Relaxed structures from a DFT study of Nb on Rh's site in Rh (Fm-3m)

They can include metastable forms and reference structures, such as a clean host or a free molecule. Learned potentials proposed many of the starting structures, and made any amorphous part.

A periodic cell (NbRh215), relaxed in r2SCAN:
216
Lattice="0 11.4064 11.4064 11.4064 0 11.4064 11.4064 11.4064 0" pbc="T T T"
Nb 0 0 0
Rh 1.903 1.903 0
Rh 3.826 3.826 0
Rh 5.703 5.703 0
Rh 7.58 7.58 0
Rh 9.504 9.504 0
Rh 1.903 0 1.903
Rh 0 1.903 1.903
Rh 3.802 1.902 1.902
Rh 1.902 3.802 1.902
Rh 5.705 3.802 1.904
Rh 3.802 5.705 1.904
Rh 7.605 5.701 1.904
Rh 5.701 7.605 1.904
Rh 9.504 7.604 1.902
Rh 7.604 9.504 1.902
Rh 11.406 9.504 1.903
Rh 9.504 11.406 1.903
Rh 3.826 0 3.826
Rh 1.902 1.902 3.802
Rh 5.705 1.904 3.802
Rh 0 3.826 3.826
Rh 3.8 3.8 3.8
Rh 7.604 3.803 3.803
Rh 1.904 5.705 3.802
Rh 5.703 5.703 3.803
Rh 9.503 5.701 3.802
Rh 3.803 7.604 3.803
Rh 7.606 7.606 3.8
Rh 11.406 7.58 3.826
Rh 5.701 9.503 3.802
Rh 9.504 9.504 3.802
Rh 7.58 11.406 3.826
Rh 11.406 11.406 3.799
Rh 5.703 0 5.703
Rh 3.802 1.904 5.705
Rh 7.605 1.904 5.701
Rh 1.904 3.802 5.705
Rh 5.703 3.803 5.703
Rh 9.503 3.802 5.701
Rh 0 5.703 5.703
Rh 3.803 5.703 5.703
Rh 7.603 5.703 5.703
Rh 11.406 5.703 5.703
Rh 1.904 7.605 5.701
Rh 5.703 7.603 5.703
Rh 9.503 7.605 5.705
Rh 13.31 7.605 5.705
Rh 3.802 9.503 5.701
Rh 7.605 9.503 5.705
Rh 11.406 9.506 5.701
Rh 15.208 9.503 5.705
Rh 5.703 11.406 5.703
Rh 9.506 11.406 5.701
Rh 13.307 11.406 5.701
Rh 7.605 13.31 5.705
Rh 11.406 13.307 5.701
Rh 9.503 15.208 5.705
Rh 7.58 0 7.58
Rh 5.701 1.904 7.605
Rh 9.504 1.902 7.604
Rh 3.803 3.803 7.604
Rh 7.606 3.8 7.606
Rh 11.406 3.826 7.58
Rh 1.904 5.701 7.605
Rh 5.703 5.703 7.603
Rh 9.503 5.705 7.605
Rh 13.31 5.705 7.605
Rh 0 7.58 7.58
Rh 3.8 7.606 7.606
Rh 7.604 7.604 7.604
Rh 11.406 7.606 7.606
Rh 15.209 7.604 7.604
Rh 1.902 9.504 7.604
Rh 5.705 9.503 7.605
Rh 9.506 9.506 7.605
Rh 13.307 9.506 7.605
Rh 17.108 9.503 7.605
Rh 3.826 11.406 7.58
Rh 7.606 11.406 7.606
Rh 11.406 11.406 7.605
Rh 15.207 11.406 7.606
Rh 5.705 13.31 7.605
Rh 9.506 13.307 7.605
Rh 13.307 13.307 7.605
Rh 7.604 15.209 7.604
Rh 11.406 15.207 7.606
Rh 9.503 17.108 7.605
Rh 9.504 0 9.504
Rh 7.604 1.902 9.504
Rh 11.406 1.903 9.504
Rh 5.701 3.802 9.503
Rh 9.504 3.802 9.504
Rh 3.802 5.701 9.503
Rh 7.605 5.705 9.503
Rh 11.406 5.701 9.506
Rh 15.208 5.705 9.503
Rh 1.902 7.604 9.504
Rh 5.705 7.605 9.503
Rh 9.506 7.605 9.506
Rh 13.307 7.605 9.506
Rh 17.108 7.605 9.503
Rh 0 9.504 9.504
Rh 3.802 9.504 9.504
Rh 7.605 9.506 9.506
Rh 11.406 9.505 9.505
Rh 15.208 9.506 9.506
Rh 1.903 11.406 9.504
Rh 5.701 11.406 9.506
Rh 9.505 11.406 9.505
Rh 13.307 11.406 9.505
Rh 17.112 11.406 9.506
Rh 7.605 13.307 9.506
Rh 11.406 13.307 9.505
Rh 15.208 13.307 9.506
Rh 5.705 15.208 9.503
Rh 9.506 15.208 9.506
Rh 13.307 15.208 9.506
Rh 7.605 17.108 9.503
Rh 11.406 17.112 9.506
Rh 9.504 1.903 11.406
Rh 7.58 3.826 11.406
Rh 11.406 3.799 11.406
Rh 5.703 5.703 11.406
Rh 9.506 5.701 11.406
Rh 13.307 5.701 11.406
Rh 3.826 7.58 11.406
Rh 7.606 7.606 11.406
Rh 11.406 7.605 11.406
Rh 15.207 7.606 11.406
Rh 1.903 9.504 11.406
Rh 5.701 9.506 11.406
Rh 9.505 9.505 11.406
Rh 13.307 9.505 11.406
Rh 17.112 9.506 11.406
Rh 3.799 11.406 11.406
Rh 7.605 11.406 11.406
Rh 11.406 11.406 11.406
Rh 15.208 11.406 11.406
Rh 19.014 11.406 11.406
Rh 5.701 13.307 11.406
Rh 9.505 13.307 11.406
Rh 13.307 13.307 11.406
Rh 17.112 13.307 11.406
Rh 7.606 15.207 11.406
Rh 11.406 15.208 11.406
Rh 15.207 15.207 11.406
Rh 9.506 17.112 11.406
Rh 13.307 17.112 11.406
Rh 11.406 19.014 11.406
Rh 7.605 5.705 13.31
Rh 11.406 5.701 13.307
Rh 5.705 7.605 13.31
Rh 9.506 7.605 13.307
Rh 13.307 7.605 13.307
Rh 7.605 9.506 13.307
Rh 11.406 9.505 13.307
Rh 15.208 9.506 13.307
Rh 5.701 11.406 13.307
Rh 9.505 11.406 13.307
Rh 13.307 11.406 13.307
Rh 17.112 11.406 13.307
Rh 7.605 13.307 13.307
Rh 11.406 13.307 13.307
Rh 15.208 13.307 13.307
Rh 19.011 13.309 13.309
Rh 9.506 15.208 13.307
Rh 13.307 15.208 13.307
Rh 17.108 15.208 13.31
Rh 20.91 15.208 13.309
Rh 11.406 17.112 13.307
Rh 15.208 17.108 13.31
Rh 13.309 19.011 13.309
Rh 15.208 20.91 13.309
Rh 9.503 5.705 15.208
Rh 7.604 7.604 15.209
Rh 11.406 7.606 15.207
Rh 5.705 9.503 15.208
Rh 9.506 9.506 15.208
Rh 13.307 9.506 15.208
Rh 7.606 11.406 15.207
Rh 11.406 11.406 15.208
Rh 15.207 11.406 15.207
Rh 9.506 13.307 15.208
Rh 13.307 13.307 15.208
Rh 17.108 13.31 15.208
Rh 20.91 13.309 15.208
Rh 11.406 15.207 15.207
Rh 15.209 15.209 15.209
Rh 19.013 15.207 15.207
Rh 13.31 17.108 15.208
Rh 17.11 17.11 15.21
Rh 15.207 19.013 15.207
Rh 13.309 20.91 15.208
Rh 9.503 7.605 17.108
Rh 7.605 9.503 17.108
Rh 11.406 9.506 17.112
Rh 9.506 11.406 17.112
Rh 13.307 11.406 17.112
Rh 11.406 13.307 17.112
Rh 15.208 13.31 17.108
Rh 13.31 15.208 17.108
Rh 17.11 15.21 17.11
Rh 15.21 17.11 17.11
Rh 19.009 17.11 17.11
Rh 17.11 19.009 17.11
Rh 11.406 11.406 19.014
Rh 13.309 13.309 19.011
Rh 15.207 15.207 19.013
Rh 17.11 17.11 19.009
Rh 19.013 19.013 19.013
Rh 20.91 20.91 19.011
Rh 15.208 13.309 20.91
Rh 13.309 15.208 20.91
Rh 20.91 19.011 20.91
Rh 19.011 20.91 20.91
